Tetragonal MgGaCH from first principles

MgGaCH was modelled from MgAlCH (P4/mmm; itself a randomly generated crystal) by replacing Al by Ga.

Structure relaxed by PBEsol in the program VASP. Relaxed separately: the machine-learned potential SevenNet-l3i5.

Computing times, on virtual CPUs of a shared server
Method | k-points | One run
PBEsol (VASP) | 12×12×9 | not given
rSCAN (GPAW) | 12×12×9 | 2.3 min on 2 CPUs
SevenNet-l3i5 | n/a | under 1 s on 1 CPU
One run is the wall time to compute the 4-atom cell from scratch, at fixed geometry with those k-points, plus any analysis of its bands, orbitals and charges, which differs between methods.

A machine-learned potential finds that this structure, once disturbed, distorts and gains at least 128 meV per atom. The density of states is a broadened average over interpolated bands, and can be 20% or more from the value at the Fermi level itself. The formation energy's elemental references include diamond-cubic C.

The crystal is tetragonal (P4/mmm). Its primitive cell in JSON:
{"lattice_angstrom": [[2.1884, 0.0, 2.1884], [2.1884, 0.0, -2.1884], [0.0, 4.3932, 0.0]], "species": ["H", "C", "Mg", "Ga"], "fractional": [[0.0, 0.0, 0.5], [0.5, 0.5, 0.0], [0.5, 0.5, 0.5], [0.0, 0.0, 0.0]]}

At 0 K, PBEsol finds no imaginary vibration at the zone centre, though SevenNet-l3i5 finds it unstable, with imaginary vibration at the zone centre (down to 624i cm⁻¹). In PBEsol it is unstable against its elements.

Property | PBEsol | SevenNet-l3i5
Formation energy (eV/atom) | 0.390 | 0.406
Volume per atom (Å³) | 10.52 | 10.64
Bulk modulus (GPa) | 113 | 134
Density of states at E_F (states/eV per atom) | 0.12 | n/a
Shear modulus (GPa) | 68 | 37
Highest phonon at Γ (cm⁻¹) | 758 | 630

It has no band gap in PBEsol. Local-orbital PBE in the program CP2K disagrees on the formation energy, giving 0.531 eV/atom.